Relaxed surfaces of ZnPt2Al (I4/mmm)

Miller indices refer to the conventional cell with roughly a = 4.1 Å, c = 6.6 Å. A slab's termination, or an adsorbate's site, needn't be the most stable one. Unless it was free, the lattice is the bulk crystal's, which may come from another functional.

A (114) slab (14 Al, 28 Pt and 14 Zn atoms), relaxed in r2SCAN+rVV10:
56
Lattice="5.6464 0 0 0 13.3168 0 0 0 24.6936" pbc="T T F"
Zn 0 0.499 7.334
Al 0 7.3 7.504
Pt 1.417 2.438 8.114
Pt 4.23 2.438 8.114
Pt 1.46 9.16 8.104
Pt 4.186 9.16 8.104
Zn 0 4.523 8.211
Zn 2.823 11.311 8.156
Al 0 11.097 8.644
Al 2.823 4.416 8.681
Pt 1.43 6.425 9.354
Pt 4.216 6.425 9.354
Pt 1.428 13.094 9.351
Pt 4.219 13.094 9.351
Zn 2.823 1.881 10.14
Al 0 1.97 10.121
Al 2.823 8.574 10.116
Zn 0 8.569 10.152
Pt 1.402 4.042 10.934
Pt 4.245 4.042 10.934
Pt 1.415 10.689 10.905
Pt 4.231 10.689 10.905
Zn 0 12.829 11.529
Al 0 6.133 11.579
Zn 2.823 6.161 11.59
Al 2.823 12.8 11.571
Pt 1.411 1.608 12.347
Pt 4.236 1.608 12.347
Pt 1.414 8.267 12.347
Pt 4.232 8.267 12.347
Al 2.823 3.733 13.122
Al 0 10.401 13.114
Zn 2.823 10.372 13.103
Zn 0 3.705 13.165
Pt 1.415 5.844 13.788
Pt 4.231 5.844 13.788
Pt 1.402 12.491 13.759
Pt 4.245 12.491 13.759
Zn 0 7.964 14.542
Al 0 1.246 14.572
Zn 2.823 1.336 14.554
Al 2.823 7.96 14.577
Pt 1.428 3.439 15.342
Pt 4.219 3.439 15.342
Pt 1.43 10.108 15.34
Pt 4.216 10.108 15.34
Al 2.823 12.118 16.013
Al 0 5.436 16.05
Zn 2.823 5.222 16.537
Zn 0 12.01 16.482
Pt 1.417 0.779 16.579
Pt 4.23 0.779 16.579
Pt 1.46 7.373 16.59
Pt 4.186 7.373 16.59
Al 0 9.233 17.19
Zn 0 2.718 17.359
